Relaxed crystal structures

KEuCo4P4 (Cmmm), relaxed in r2SCAN:
{"group": "Cmmm", "cell": {"a": 5.255, "b": 11.868, "c": 5.26}, "sites": [["K", "2a", 0, 0, 0], ["Eu", "2c", 0.5, 0, 0.5], ["Co", "8m", 0.25, 0.25, 0.2511], ["P", "4i", 0, 0.3457, 0], ["P", "4j", 0, 0.1532, 0.5]]}

EuCo2P2 (I4/mmm), relaxed in r2SCAN:
{"group": "I4/mmm", "cell": {"a": 3.778, "c": 10.803}, "sites": [["Eu", "2a", 0, 0, 0], ["Co", "4d", 0, 0.5, 0.25], ["P", "4e", 0, 0, 0.3531]]}

EuCo5P3 (Cmcm), relaxed in r2SCAN:
{"group": "Cmcm", "cell": {"a": 3.575, "b": 11.467, "c": 11.255}, "sites": [["Eu", "4c", 0, 0.16, 0.25], ["Co", "4a", 0, 0, 0], ["Co", "8f", 0, 0.448, 0.1465], ["Co", "8f", 0, 0.8028, 0.0662], ["P", "4c", 0, 0.8807, 0.25], ["P", "8f", 0, 0.6185, 0.0378]]}

EuCo5 (P6/mmm), relaxed in r2SCAN:
{"group": "P6/mmm", "cell": {"a": 5.066, "c": 3.844}, "sites": [["Eu", "1a", 0, 0, 0], ["Co", "2c", "1/3", "2/3", 0], ["Co", "3g", 0.5, 0, 0.5]]}

Eu2Co17 (R-3m), relaxed in r2SCAN:
{"group": "R-3m", "cell": {"a": 8.325, "c": 12.136}, "sites": [["Eu", "6c", 0, 0, 0.345], ["Co", "6c", 0, 0, 0.0946], ["Co", "9d", 0.5, 0, 0.5], ["Co", "18f", 0.288, 0, 0], ["Co", "18h", 0.5031, 0.4969, 0.1568]]}

EuCoP (P63/mmc), relaxed in r2SCAN:
{"group": "P6_3/mmc", "cell": {"a": 3.873, "c": 8.491}, "sites": [["Eu", "2a", 0, 0, 0], ["Co", "2c", "1/3", "2/3", 0.25], ["P", "2d", "1/3", "2/3", 0.75]]}

EuCo5 (Pnma), relaxed in r2SCAN:
{"group": "Pnma", "cell": {"a": 12.214, "b": 4.692, "c": 6.252}, "sites": [["Eu", "4c", 0.4127, 0.25, 0.8689], ["Co", "4c", 0.207, 0.25, 0.1712], ["Co", "4c", 0.2239, 0.25, 0.5596], ["Co", "4c", 0.019, 0.25, 0.0683], ["Co", "8d", 0.3553, 0.0009, 0.3483]]}

EuCo5 (Cmcm), relaxed in r2SCAN:
{"group": "Cmcm", "cell": {"a": 9.753, "b": 7.843, "c": 4.702}, "sites": [["Eu", "4c", 0, 0.1759, 0.25], ["Co", "4c", 0, 0.5774, 0.25], ["Co", "8e", 0.291, 0, 0], ["Co", "8g", 0.2983, 0.261, 0.25]]}
